Relaxed structures from a DFT study of these cases:
- MoCl5 adsorbed on a full inhibitor layer of butylsilane (bound by SiH3(nBu) + H* → SiC4H11* + H2; 2.7 per nm²) on amorphous Al2O3 with 7.2 OH per nm²
- the reaction O-[C4H11Si]* + MoCl5 → O-MoCl4* + [C4H11Si]Cl at a full inhibitor layer of butylsilane (bound by SiH3(nBu) + H* → SiC4H11* + H2; 2.7 per nm²) on amorphous Al2O3 with 7.2 OH per nm²
- the reaction MoCl5 → MoCl4* + Cl* at a full inhibitor layer of butylsilane (bound by SiH3(nBu) + H* → SiC4H11* + H2; 2.7 per nm²) on amorphous Al2O3 with 7.2 OH per nm²
- the reaction O-H* + MoCl5 → O-MoCl4* + HCl at a full inhibitor layer of butylsilane (bound by SiH3(nBu) + H* → SiC4H11* + H2; 2.7 per nm²) on amorphous Al2O3 with 7.2 OH per nm²
- MoCl5 adsorbed on a full inhibitor layer of butylsilane (bound by SiH3(nBu) + H* → SiC4H11* + H2; 2.7 per nm²), less one molecule per cell, on amorphous Al2O3 with 7.2 OH per nm²
- the reaction MoCl5 → MoCl4* + Cl* at a full inhibitor layer of butylsilane (bound by SiH3(nBu) + H* → SiC4H11* + H2; 2.7 per nm²), less one molecule per cell, on amorphous Al2O3 with 7.2 OH per nm²
- the reaction O-H* + MoCl5 → O-MoCl4* + HCl at a full inhibitor layer of butylsilane (bound by SiH3(nBu) + H* → SiC4H11* + H2; 2.7 per nm²), less one molecule per cell, on amorphous Al2O3 with 7.2 OH per nm²
- the reaction [C4H10Si]H* + MoCl5 → [C4H10Si]MoCl4* + HCl at a full inhibitor layer of butylsilane (bound by SiH3(nBu) + H* → SiC4H11* + H2; 2.7 per nm²), less one molecule per cell, on amorphous Al2O3 with 7.2 OH per nm²

They can include metastable forms and reference structures, such as a clean host or a free molecule. Learned potentials proposed many of the starting structures, and made any amorphous part.

A slab (Al36C8H34O61Si2), relaxed in r2SCAN+rVV10 with the first 52 atoms held:
141
Lattice="10.3634 0 0 -0.0736 10.699 0 0 0 27.5" pbc="T T F"
H 0.559 4.656 6
H 9.607 0.713 6.199
H 5.632 10.403 6.731
O 0.467 5.129 6.829
O 9.748 10.666 6.761
H 9.216 6.821 7.071
O 5.081 10.394 7.52
H 5.85 3.325 7.611
H 1.074 0.032 7.696
O 8.667 6.339 7.703
O 9.895 2.857 7.856
O 7.309 9.059 7.923
O 7.394 1.112 8.008
O 5.21 2.731 8.013
O 2.407 3.369 8.13
Al 9.449 4.684 8.081
Al 1.776 5.05 8.104
O 2.843 6.349 8.106
Al 8.641 10.293 8.097
O 1.708 0.529 8.281
Al 1.059 2.227 8.485
Al 5.694 1.061 8.626
O 7.882 4.029 8.639
O 9.609 8.793 8.656
Al 8.473 2.212 8.85
Al 5.698 9.097 8.78
Al 8.071 7.672 8.858
O 3.776 9.044 9.201
Al 3.864 3.176 9.336
O 0.419 4.942 9.326
O 9.387 0.712 9.424
Al 3.141 7.388 9.432
O 4.031 1.361 9.509
O 6.329 7.542 9.528
Al 2.936 10.63 9.5
O 5.972 10.427 9.972
Al 6.879 4.149 10.114
O 0.801 2.328 10.245
O 5.134 4.168 10.174
Al 10.305 8.272 10.16
O 1.593 7.613 10.329
O 9.011 7.104 10.36
O 7.605 2.534 10.503
O 2.728 4.054 10.619
Al 0.226 0.58 10.739
O 4.096 6.629 10.674
Al 0.954 4.024 10.781
O 1.936 10.629 10.955
O 7.274 5.504 11.122
Al 5.875 6.843 11.183
O 9.971 9.604 11.252
Al 4.009 4.947 11.604
Al 5.888 10.121 11.643
Al 8.894 5.931 11.696
O 10.059 4.547 11.955
Al 8.014 1.817 12.089
Al 1.99 7.266 12.08
O 9.743 1.332 12.208
O 6.374 8.448 12.198
O 4.389 10.528 12.505
O 6.891 0.551 12.577
O 2.475 5.649 12.571
O 5.233 5.972 12.623
O 0.265 7.413 12.649
Al 2.55 10.4 12.689
O 4.514 3.559 12.752
Al 10.096 9.118 12.897
O 2.719 8.538 13.064
O 7.624 3.127 13.172
O 2.304 1.427 13.32
O 8.613 5.919 13.507
O 0.87 10.228 13.535
Al 0.391 1.209 13.712
Al 3.492 2.586 13.817
Al 6.003 3.322 13.771
Al 9.686 4.36 13.811
Al 7.066 8.506 13.881
O 8.819 8.577 13.958
Al 5.346 0.228 14.05
O 0.315 2.921 14.335
Al 2.272 5.364 14.319
Al 5.125 6.147 14.328
Al 9.946 7.046 14.438
O 5.063 1.907 14.488
O 0.55 5.526 14.545
H 1.254 3.255 14.652
O 2.639 3.748 14.782
O 6.514 7.126 14.801
O 6.62 9.986 14.794
O 9.396 0.935 14.92
O 6.028 4.703 14.906
O 3.488 6.592 14.862
Al 2.819 8.35 14.936
O 3.862 9.996 14.909
Al 7.621 5.594 15.061
O 0.945 8.07 15.178
O 8.651 4.121 15.337
Al 8.053 10.653 15.688
Al 9.144 2.497 15.872
H 3.843 10.108 15.875
O 8.86 6.672 15.962
H 0.679 8.561 15.968
O 7.587 1.57 16.34
H 9.384 6.145 16.579
O 3 8.547 16.697
H 2.7 2.612 16.847
H 8.415 8.615 16.821
O 8.649 9.546 16.838
H 6.945 1.778 17.023
H 5.138 2.888 17.209
O 10.114 2.565 17.264
H 2.219 6.273 17.597
H 2.621 1.101 17.761
H 4.54 6.846 17.822
C 2.565 2.194 17.851
Si 3.157 7.418 17.853
H 5.248 1.397 18.151
C 5.085 2.482 18.228
Si 0.855 2.699 18.429
H 7.173 2.96 18.745
C 3.675 2.722 18.763
H 3.544 3.802 18.896
H 0.94 4.12 18.885
C 6.153 3.123 19.109
H 5.997 4.204 19.167
H 1.906 8.812 19.391
C 2.749 8.126 19.535
H 0.467 1.883 19.615
H 3.593 2.283 19.764
H 3.585 8.745 19.885
H 3.914 5.669 19.97
H 6.111 2.727 20.125
H 1.544 6.475 20.232
C 2.396 7.067 20.586
C 3.55 6.12 20.9
H 4.392 6.695 21.302
H 2.346 4.409 21.456
H 2.068 7.549 21.514
C 3.154 5.017 21.871
H 3.992 4.354 22.093
H 2.799 5.436 22.816

A slab (Al36C8Cl5H34MoO61Si2, net moment 1 μB), relaxed in r2SCAN+rVV10 with the first 52 atoms held:
147
Lattice="10.3634 0 0 -0.0736 10.699 0 0 0 30" pbc="T T F"
H 0.559 4.656 6
H 9.607 0.713 6.199
H 5.632 10.403 6.731
O 0.467 5.129 6.829
O 9.748 10.666 6.761
H 9.216 6.821 7.071
O 5.081 10.394 7.52
H 5.85 3.325 7.611
H 1.074 0.032 7.696
O 8.667 6.339 7.703
O 9.895 2.857 7.856
O 7.309 9.059 7.923
O 7.394 1.112 8.008
O 5.21 2.731 8.013
O 2.407 3.369 8.13
Al 9.449 4.684 8.081
Al 1.776 5.05 8.104
O 2.843 6.349 8.106
Al 8.641 10.293 8.097
O 1.708 0.529 8.281
Al 1.059 2.227 8.485
Al 5.694 1.061 8.626
O 7.882 4.029 8.639
O 9.609 8.793 8.656
Al 8.473 2.212 8.85
Al 5.698 9.097 8.78
Al 8.071 7.672 8.858
O 3.776 9.044 9.201
Al 3.864 3.176 9.336
O 0.419 4.942 9.326
O 9.387 0.712 9.424
Al 3.141 7.388 9.432
O 4.031 1.361 9.509
O 6.329 7.542 9.528
Al 2.936 10.63 9.5
O 5.972 10.427 9.972
Al 6.879 4.149 10.114
O 0.801 2.328 10.245
O 5.134 4.168 10.174
Al 10.305 8.272 10.16
O 1.593 7.613 10.329
O 9.011 7.104 10.36
O 7.605 2.534 10.503
O 2.728 4.054 10.619
Al 0.226 0.58 10.739
O 4.096 6.629 10.674
Al 0.954 4.024 10.781
O 1.936 10.629 10.955
O 7.274 5.504 11.122
Al 5.875 6.843 11.183
O 9.971 9.604 11.252
Al 4.009 4.947 11.604
Al 8.889 5.928 11.689
Al 5.902 10.134 11.656
O 10.061 4.549 11.955
Al 8.031 1.818 12.082
Al 1.992 7.277 12.087
O 9.761 1.338 12.204
O 6.379 8.441 12.19
O 6.96 0.526 12.549
O 4.389 10.509 12.533
O 2.459 5.647 12.554
O 5.234 5.968 12.615
O 0.27 7.441 12.672
Al 2.533 10.377 12.691
O 4.499 3.569 12.782
Al 10.065 9.138 12.902
O 2.723 8.531 13.092
O 7.627 3.118 13.181
O 2.291 1.407 13.315
O 8.626 5.939 13.498
O 0.862 10.213 13.545
Al 0.383 1.194 13.718
Al 3.469 2.571 13.813
Al 6.002 3.277 13.794
Al 9.706 4.366 13.801
Al 7.067 8.495 13.864
O 8.82 8.588 14.005
Al 5.23 0.174 14.127
Al 2.267 5.356 14.298
Al 5.13 6.123 14.32
O 0.281 2.897 14.367
Al 9.967 7.058 14.43
O 5.02 1.878 14.482
O 0.552 5.526 14.544
H 1.299 3.253 14.671
O 2.549 3.711 14.759
O 3.493 6.552 14.838
O 6.525 7.107 14.783
O 6.573 9.965 14.763
O 9.346 0.882 14.889
O 6.037 4.683 14.897
Al 7.62 5.581 15.025
Al 2.83 8.307 14.987
O 3.825 9.949 14.983
O 0.973 8.026 15.229
O 8.692 4.176 15.331
Al 7.941 0.135 15.616
Al 9.158 2.52 15.778
O 8.871 6.681 15.982
H 3.893 10.031 15.957
O 7.451 1.806 16.069
H 0.845 8.148 16.183
H 9.386 6.106 16.571
O 3.061 8.433 16.733
H 6.83 1.959 16.793
H 4.547 5.968 17.086
H 7.883 7.373 17.087
O 10.047 2.343 17.21
O 8.183 10.018 17.154
H 3.15 5.028 17.541
H 0.824 5.131 17.501
H 2.19 2.593 17.599
H 5.114 3.659 17.698
Cl 5.476 0.162 17.773
C 4.054 5.501 17.943
Cl 6.925 7.526 18.015
H 1.183 7.509 18.098
Si 0.85 2.833 18.215
Si 2.614 7.98 18.22
H 8.815 4.6 18.429
C 4.975 4.406 18.49
C 0.625 4.674 18.482
H 5.962 4.839 18.689
Mo 7.489 10.053 18.811
H 9.476 6.177 18.876
C 3.673 6.606 18.932
C 9.612 5.095 19.007
H 1.4 5.072 19.143
H 2.601 9.136 19.154
H 4.575 7.069 19.349
Cl 7.936 1.456 19.532
H 0.795 2.068 19.487
H 3.477 3.289 19.599
C 4.472 3.713 19.749
H 3.142 6.195 19.798
Cl 9.372 9.24 19.838
H 5.134 2.892 20.029
H 7.26 4.589 20.475
C 9.418 4.78 20.487
Cl 6.118 9.295 20.492
H 4.423 4.403 20.594
H 9.601 3.715 20.662
H 7.833 6.22 20.837
C 8.034 5.158 20.995
H 10.183 5.319 21.057
H 7.932 4.952 22.062

A slab (Al36C8Cl4H33MoO61Si2, net moment 1 μB), relaxed in r2SCAN+rVV10 with the first 52 atoms held:
145
Lattice="10.3634 0 0 -0.0736 10.699 0 0 0 30" pbc="T T F"
H 0.559 4.656 6
H 9.607 0.713 6.199
H 5.632 10.403 6.731
O 0.467 5.129 6.829
O 9.748 10.666 6.761
H 9.216 6.821 7.071
O 5.081 10.394 7.52
H 5.85 3.325 7.611
H 1.074 0.032 7.696
O 8.667 6.339 7.703
O 9.895 2.857 7.856
O 7.309 9.059 7.923
O 7.394 1.112 8.008
O 5.21 2.731 8.013
O 2.407 3.369 8.13
Al 9.449 4.684 8.081
Al 1.776 5.05 8.104
O 2.843 6.349 8.106
Al 8.641 10.293 8.097
O 1.708 0.529 8.281
Al 1.059 2.227 8.485
Al 5.694 1.061 8.626
O 7.882 4.029 8.639
O 9.609 8.793 8.656
Al 8.473 2.212 8.85
Al 5.698 9.097 8.78
Al 8.071 7.672 8.858
O 3.776 9.044 9.201
Al 3.864 3.176 9.336
O 0.419 4.942 9.326
O 9.387 0.712 9.424
Al 3.141 7.388 9.432
O 4.031 1.361 9.509
O 6.329 7.542 9.528
Al 2.936 10.63 9.5
O 5.972 10.427 9.972
Al 6.879 4.149 10.114
O 0.801 2.328 10.245
O 5.134 4.168 10.174
Al 10.305 8.272 10.16
O 1.593 7.613 10.329
O 9.011 7.104 10.36
O 7.605 2.534 10.503
O 2.728 4.054 10.619
Al 0.226 0.58 10.739
O 4.096 6.629 10.674
Al 0.954 4.024 10.781
O 1.936 10.629 10.955
O 7.274 5.504 11.122
Al 5.875 6.843 11.183
O 9.971 9.604 11.252
Al 4.009 4.947 11.604
Al 5.905 10.125 11.649
Al 8.888 5.932 11.7
O 10.058 4.551 11.959
Al 8.028 1.819 12.083
Al 1.984 7.274 12.088
O 9.761 1.345 12.194
O 6.387 8.44 12.189
O 4.393 10.516 12.509
O 6.936 0.534 12.568
O 2.461 5.648 12.554
O 5.233 5.971 12.62
O 0.263 7.44 12.681
Al 2.546 10.386 12.687
O 4.512 3.567 12.769
Al 10.079 9.138 12.904
O 2.723 8.535 13.078
O 7.636 3.116 13.183
O 2.308 1.425 13.307
O 8.617 5.942 13.513
O 0.872 10.229 13.535
Al 0.411 1.218 13.688
Al 3.486 2.586 13.824
Al 6.011 3.306 13.78
Al 9.693 4.374 13.815
Al 7.064 8.479 13.869
O 8.815 8.632 14.007
Al 5.274 0.201 14.079
Al 2.27 5.359 14.299
Al 5.131 6.124 14.329
O 0.305 2.913 14.358
O 5.051 1.893 14.485
O 0.555 5.524 14.541
Al 9.962 7.054 14.464
H 1.272 3.257 14.667
O 9.364 0.922 14.84
O 2.602 3.736 14.777
O 3.491 6.566 14.84
O 6.507 7.118 14.8
O 6.575 9.958 14.769
O 6.049 4.692 14.9
O 3.839 9.985 14.937
Al 2.842 8.32 14.959
Al 7.631 5.607 15.086
O 0.981 8.047 15.215
O 8.673 4.142 15.348
Al 8.033 0.051 15.529
Al 9.15 2.499 15.808
H 3.854 10.06 15.911
O 8.863 6.707 15.953
O 7.509 1.643 16.198
H 0.843 8.227 16.156
H 9.327 6.286 16.687
O 3.082 8.498 16.705
H 6.924 1.794 16.947
O 8.503 9.763 16.922
H 2.25 2.122 17.186
O 10.067 2.305 17.221
H 3.883 5.208 17.203
H 5.215 6.359 17.151
H 6.138 4.205 17.629
H 1.4 4.863 17.593
C 4.629 5.721 17.826
Si 1.082 2.503 18.045
H 1.373 7.246 18.027
Si 2.726 7.892 18.165
Cl 5.712 10.096 18.151
C 5.555 4.667 18.44
C 1.201 4.305 18.518
H 4.148 3.019 18.552
H 9.415 4.604 18.586
Mo 8.003 9.725 18.602
C 3.949 6.644 18.843
H 6.277 5.163 19.095
H 1.104 1.604 19.227
C 4.832 3.567 19.207
H 2.07 4.476 19.16
C 10.297 4.837 19.201
H 2.584 8.992 19.156
H -0.02 5.931 19.279
Cl 7.429 7.63 19.284
H 4.718 7.206 19.384
H 5.538 2.848 19.628
H 3.41 6.067 19.603
Cl 10.023 9.384 19.633
Cl 8.002 1.044 19.671
H 4.248 3.971 20.036
H 10.051 3.162 20.537
C 10.088 4.255 20.596
H 7.939 4.51 20.685
H 0.601 4.499 21.21
C 8.826 4.772 21.27
H 8.848 5.86 21.367
H 8.703 4.346 22.267

A slab (Al36C8H34O61Si2), relaxed in r2SCAN+rVV10 with the first 52 atoms held:
141
Lattice="10.3634 0 0 -0.0736 10.699 0 0 0 27.5" pbc="T T F"
H 0.559 4.656 6
H 9.607 0.713 6.199
H 5.632 10.403 6.731
O 0.467 5.129 6.829
O 9.748 10.666 6.761
H 9.216 6.821 7.071
O 5.081 10.394 7.52
H 5.85 3.325 7.611
H 1.074 0.032 7.696
O 8.667 6.339 7.703
O 9.895 2.857 7.856
O 7.309 9.059 7.923
O 7.394 1.112 8.008
O 5.21 2.731 8.013
O 2.407 3.369 8.13
Al 9.449 4.684 8.081
Al 1.776 5.05 8.104
O 2.843 6.349 8.106
Al 8.641 10.293 8.097
O 1.708 0.529 8.281
Al 1.059 2.227 8.485
Al 5.694 1.061 8.626
O 7.882 4.029 8.639
O 9.609 8.793 8.656
Al 8.473 2.212 8.85
Al 5.698 9.097 8.78
Al 8.071 7.672 8.858
O 3.776 9.044 9.201
Al 3.864 3.176 9.336
O 0.419 4.942 9.326
O 9.387 0.712 9.424
Al 3.141 7.388 9.432
O 4.031 1.361 9.509
O 6.329 7.542 9.528
Al 2.936 10.63 9.5
O 5.972 10.427 9.972
Al 6.879 4.149 10.114
O 0.801 2.328 10.245
O 5.134 4.168 10.174
Al 10.305 8.272 10.16
O 1.593 7.613 10.329
O 9.011 7.104 10.36
O 7.605 2.534 10.503
O 2.728 4.054 10.619
Al 0.226 0.58 10.739
O 4.096 6.629 10.674
Al 0.954 4.024 10.781
O 1.936 10.629 10.955
O 7.274 5.504 11.122
Al 5.875 6.843 11.183
O 9.971 9.604 11.252
Al 4.009 4.947 11.604
Al 5.892 10.118 11.637
Al 8.889 5.931 11.703
O 10.054 4.546 11.956
Al 8.014 1.819 12.09
Al 1.99 7.272 12.085
O 9.74 1.328 12.207
O 6.375 8.446 12.186
O 4.39 10.532 12.477
O 6.881 0.558 12.58
O 2.472 5.652 12.566
O 5.237 5.97 12.619
O 0.271 7.432 12.677
Al 2.556 10.398 12.703
O 4.512 3.569 12.765
Al 10.087 9.132 12.899
O 2.736 8.533 13.07
O 7.635 3.123 13.187
O 2.295 1.439 13.31
O 8.608 5.926 13.515
O 0.876 10.224 13.541
Al 0.389 1.202 13.709
Al 3.482 2.596 13.824
Al 6.009 3.338 13.778
Al 9.664 4.362 13.816
Al 7.057 8.499 13.867
Al 5.34 0.25 14.014
O 8.806 8.626 13.96
Al 2.262 5.367 14.312
Al 5.126 6.139 14.323
O 0.287 2.907 14.357
O 5.061 1.918 14.493
O 0.541 5.509 14.536
Al 9.963 7.042 14.459
H 1.235 3.252 14.66
O 2.611 3.745 14.787
O 6.485 7.144 14.808
O 6.576 9.976 14.776
O 9.367 0.906 14.898
O 6.042 4.714 14.913
O 3.493 6.579 14.864
Al 2.836 8.344 14.943
O 3.787 10.068 14.853
Al 7.637 5.63 15.114
O 0.992 8.037 15.204
O 8.65 4.136 15.359
Al 8.006 10.648 15.642
Al 9.137 2.493 15.837
H 3.669 10.384 15.761
O 8.862 6.756 15.935
H 0.879 8.196 16.151
O 7.569 1.563 16.322
H 8.572 7.606 16.332
O 2.995 8.522 16.702
O 8.433 9.403 16.771
H 6.888 1.82 16.946
H 2.211 1.722 17.127
O 10.111 2.413 17.237
H 6.122 7.98 17.248
H 2.152 4.62 17.274
H 4.582 5.974 17.278
H 5.61 3.623 17.396
H 7.098 5.655 17.525
H 8.875 9.613 17.596
H 4.493 10.303 17.724
Si 1.194 2.465 17.948
H 10.14 5.092 17.913
Si 3.969 8.903 17.931
H 1.443 6.954 17.972
C 5.454 7.781 18.095
C 1.733 4.234 18.211
C 5.137 6.286 18.171
C 6.087 3.925 18.335
C 6.381 5.418 18.326
H 7.007 3.351 18.478
H 9.375 7.414 18.557
C 0.571 5.124 18.667
H 2.55 4.263 18.942
C 0.981 6.574 18.89
H 4.463 6.085 19.013
H 6.011 8.093 18.989
H 5.406 3.667 19.149
H 6.908 5.701 19.244
H 3.196 8.919 19.204
H 1.113 1.768 19.266
C 10.177 7.464 19.299
H 0.125 8.506 19.41
H 0.132 4.725 19.591
H 1.765 6.621 19.653
H 9.755 7.143 20.255

A slab (Al36C8Cl5H34MoO61Si2, net moment 1 μB), relaxed in r2SCAN+rVV10 with the first 52 atoms held:
147
Lattice="10.3634 0 0 -0.0736 10.699 0 0 0 30" pbc="T T F"
H 0.559 4.656 6
H 9.607 0.713 6.199
H 5.632 10.403 6.731
O 0.467 5.129 6.829
O 9.748 10.666 6.761
H 9.216 6.821 7.071
O 5.081 10.394 7.52
H 5.85 3.325 7.611
H 1.074 0.032 7.696
O 8.667 6.339 7.703
O 9.895 2.857 7.856
O 7.309 9.059 7.923
O 7.394 1.112 8.008
O 5.21 2.731 8.013
O 2.407 3.369 8.13
Al 9.449 4.684 8.081
Al 1.776 5.05 8.104
O 2.843 6.349 8.106
Al 8.641 10.293 8.097
O 1.708 0.529 8.281
Al 1.059 2.227 8.485
Al 5.694 1.061 8.626
O 7.882 4.029 8.639
O 9.609 8.793 8.656
Al 8.473 2.212 8.85
Al 5.698 9.097 8.78
Al 8.071 7.672 8.858
O 3.776 9.044 9.201
Al 3.864 3.176 9.336
O 0.419 4.942 9.326
O 9.387 0.712 9.424
Al 3.141 7.388 9.432
O 4.031 1.361 9.509
O 6.329 7.542 9.528
Al 2.936 10.63 9.5
O 5.972 10.427 9.972
Al 6.879 4.149 10.114
O 0.801 2.328 10.245
O 5.134 4.168 10.174
Al 10.305 8.272 10.16
O 1.593 7.613 10.329
O 9.011 7.104 10.36
O 7.605 2.534 10.503
O 2.728 4.054 10.619
Al 0.226 0.58 10.739
O 4.096 6.629 10.674
Al 0.954 4.024 10.781
O 1.936 10.629 10.955
O 7.274 5.504 11.122
Al 5.875 6.843 11.183
O 9.971 9.604 11.252
Al 4.009 4.947 11.604
Al 5.89 10.123 11.64
Al 8.889 5.928 11.705
O 10.054 4.539 11.961
Al 8.018 1.818 12.088
Al 1.989 7.275 12.083
O 9.745 1.329 12.218
O 6.367 8.445 12.182
O 2.458 5.648 12.547
O 4.385 10.53 12.489
O 6.89 0.559 12.57
O 5.236 5.964 12.613
O 0.27 7.433 12.681
Al 2.548 10.391 12.709
O 4.516 3.567 12.763
Al 10.082 9.133 12.897
O 2.737 8.527 13.076
O 7.645 3.114 13.202
O 2.286 1.437 13.308
O 8.606 5.919 13.516
O 0.87 10.222 13.545
Al 0.389 1.201 13.723
Al 3.481 2.588 13.806
Al 6.012 3.327 13.784
Al 9.659 4.356 13.823
Al 7.048 8.498 13.861
Al 5.307 0.238 14.038
O 8.797 8.635 13.954
Al 2.253 5.364 14.287
Al 5.126 6.127 14.316
O 0.281 2.901 14.401
O 5.048 1.914 14.492
O 0.537 5.506 14.54
Al 9.965 7.046 14.462
H 1.261 3.256 14.655
O 2.588 3.738 14.755
O 3.488 6.548 14.837
O 6.477 7.141 14.798
O 6.562 9.977 14.763
O 9.377 0.907 14.937
O 6.045 4.707 14.91
O 3.757 10.068 14.871
Al 2.849 8.317 14.954
Al 7.632 5.638 15.117
O 1.002 8.036 15.216
O 8.649 4.141 15.375
Al 7.999 10.628 15.637
Al 9.102 2.492 15.846
H 3.663 10.357 15.793
O 8.852 6.771 15.917
H 0.857 8.237 16.152
O 7.557 1.554 16.318
H 8.568 7.632 16.309
O 3.11 8.399 16.694
O 8.396 9.335 16.715
H 2.26 2.37 16.893
H 6.984 1.744 17.066
O 10.045 2.545 17.348
H 4.703 5.944 17.257
H 6.25 7.947 17.264
H 5.692 3.571 17.44
H 2.069 5.157 17.41
H 7.209 5.6 17.538
H 9.966 5.498 17.559
H 8.682 9.503 17.616
H 4.569 10.246 17.648
Cl 1.081 10.539 17.694
Si 1.22 2.919 17.793
Si 4.071 8.845 17.912
C 5.567 7.744 18.097
C 1.492 4.706 18.229
C 5.244 6.251 18.162
H 0.903 7.499 18.181
C 6.481 5.378 18.335
C 6.177 3.89 18.369
H 7.091 3.311 18.523
C 0.195 5.478 18.477
H 8.72 7.491 18.609
H 4.556 6.049 18.993
C 0.417 6.906 18.966
H 6.103 8.053 19.005
H 2.144 4.742 19.111
H 5.505 3.659 19.197
H 9.956 4.949 19.222
H 3.315 8.878 19.192
Cl 8.315 0.763 19.271
Mo 0.179 1.185 19.286
H 7.001 5.67 19.253
C 9.471 7.55 19.401
H 9.606 8.595 19.683
H 1.121 6.906 19.805
Cl 3.693 1.699 19.899
H 9.059 7.031 20.271
H 2.933 0.843 20.514
Cl 0.357 2.936 20.748
Cl 0.872 10.48 20.956

A slab (Al36C8Cl4H33MoO61Si2, net moment 1 μB), relaxed in r2SCAN+rVV10 with the first 52 atoms held:
145
Lattice="10.3634 0 0 -0.0736 10.699 0 0 0 30" pbc="T T F"
H 0.559 4.656 6
H 9.607 0.713 6.199
H 5.632 10.403 6.731
O 0.467 5.129 6.829
O 9.748 10.666 6.761
H 9.216 6.821 7.071
O 5.081 10.394 7.52
H 5.85 3.325 7.611
H 1.074 0.032 7.696
O 8.667 6.339 7.703
O 9.895 2.857 7.856
O 7.309 9.059 7.923
O 7.394 1.112 8.008
O 5.21 2.731 8.013
O 2.407 3.369 8.13
Al 9.449 4.684 8.081
Al 1.776 5.05 8.104
O 2.843 6.349 8.106
Al 8.641 10.293 8.097
O 1.708 0.529 8.281
Al 1.059 2.227 8.485
Al 5.694 1.061 8.626
O 7.882 4.029 8.639
O 9.609 8.793 8.656
Al 8.473 2.212 8.85
Al 5.698 9.097 8.78
Al 8.071 7.672 8.858
O 3.776 9.044 9.201
Al 3.864 3.176 9.336
O 0.419 4.942 9.326
O 9.387 0.712 9.424
Al 3.141 7.388 9.432
O 4.031 1.361 9.509
O 6.329 7.542 9.528
Al 2.936 10.63 9.5
O 5.972 10.427 9.972
Al 6.879 4.149 10.114
O 0.801 2.328 10.245
O 5.134 4.168 10.174
Al 10.305 8.272 10.16
O 1.593 7.613 10.329
O 9.011 7.104 10.36
O 7.605 2.534 10.503
O 2.728 4.054 10.619
Al 0.226 0.58 10.739
O 4.096 6.629 10.674
Al 0.954 4.024 10.781
O 1.936 10.629 10.955
O 7.274 5.504 11.122
Al 5.875 6.843 11.183
O 9.971 9.604 11.252
Al 4.009 4.947 11.604
Al 5.89 10.124 11.641
Al 8.889 5.931 11.705
O 10.051 4.539 11.959
Al 8.019 1.818 12.087
Al 1.987 7.274 12.082
O 9.746 1.327 12.218
O 6.369 8.447 12.185
O 2.456 5.647 12.545
O 4.385 10.531 12.492
O 6.89 0.561 12.57
O 5.236 5.963 12.613
O 0.267 7.431 12.68
Al 2.547 10.389 12.707
O 4.518 3.565 12.761
Al 10.08 9.13 12.898
O 2.736 8.526 13.074
O 7.649 3.117 13.199
O 2.287 1.433 13.311
O 8.603 5.921 13.516
O 0.87 10.218 13.543
Al 0.39 1.196 13.724
Al 3.482 2.587 13.805
Al 6.014 3.327 13.781
Al 9.651 4.354 13.817
Al 7.048 8.501 13.866
Al 5.309 0.237 14.042
O 8.798 8.633 13.959
Al 2.25 5.361 14.285
Al 5.125 6.127 14.316
O 0.277 2.9 14.393
O 5.052 1.915 14.494
O 0.534 5.502 14.537
Al 9.962 7.042 14.465
H 1.252 3.255 14.649
O 2.588 3.736 14.751
O 3.487 6.546 14.833
O 6.475 7.141 14.801
O 6.568 9.983 14.768
O 9.38 0.905 14.939
O 6.045 4.707 14.909
O 3.765 10.061 14.878
Al 2.847 8.313 14.951
Al 7.631 5.637 15.117
O 0.999 8.031 15.213
O 8.646 4.14 15.372
Al 8.004 10.63 15.65
Al 9.12 2.496 15.844
H 3.661 10.342 15.801
O 8.85 6.765 15.925
H 0.864 8.228 16.151
O 7.579 1.559 16.335
H 8.566 7.624 16.321
O 3.095 8.393 16.691
O 8.388 9.337 16.734
H 2.349 2.53 16.971
H 6.984 1.772 17.059
O 10.085 2.58 17.326
H 4.599 5.917 17.252
H 6.198 7.883 17.3
H 5.54 3.51 17.373
H 1.855 5.309 17.365
H 7.089 5.479 17.552
H 8.66 9.499 17.639
Cl 1.124 10.626 17.557
H 9.758 5.456 17.73
Si 1.226 3.015 17.811
H 4.516 10.21 17.764
Si 4.018 8.795 17.952
C 5.506 7.68 18.126
C 1.387 4.818 18.232
C 5.143 6.194 18.165
H 0.669 7.538 18.18
C 5.978 3.798 18.334
C 6.344 5.274 18.339
H 6.859 3.183 18.538
C 0.068 5.504 18.589
H 8.525 7.489 18.688
H 2.111 4.913 19.05
H 4.442 6.005 18.987
C 0.242 6.96 19.01
H 6.038 7.961 19.044
H 5.246 3.577 19.115
H 3.228 8.765 19.21
Cl 8.397 0.852 19.321
Mo 0.276 1.185 19.255
H 6.863 5.528 19.269
H 9.944 4.961 19.404
C 9.289 7.572 19.465
H 9.403 8.623 19.737
H 0.979 7.028 19.817
H 8.907 7.052 20.348
Cl 0.66 2.882 20.761
Cl 1.022 10.43 20.8
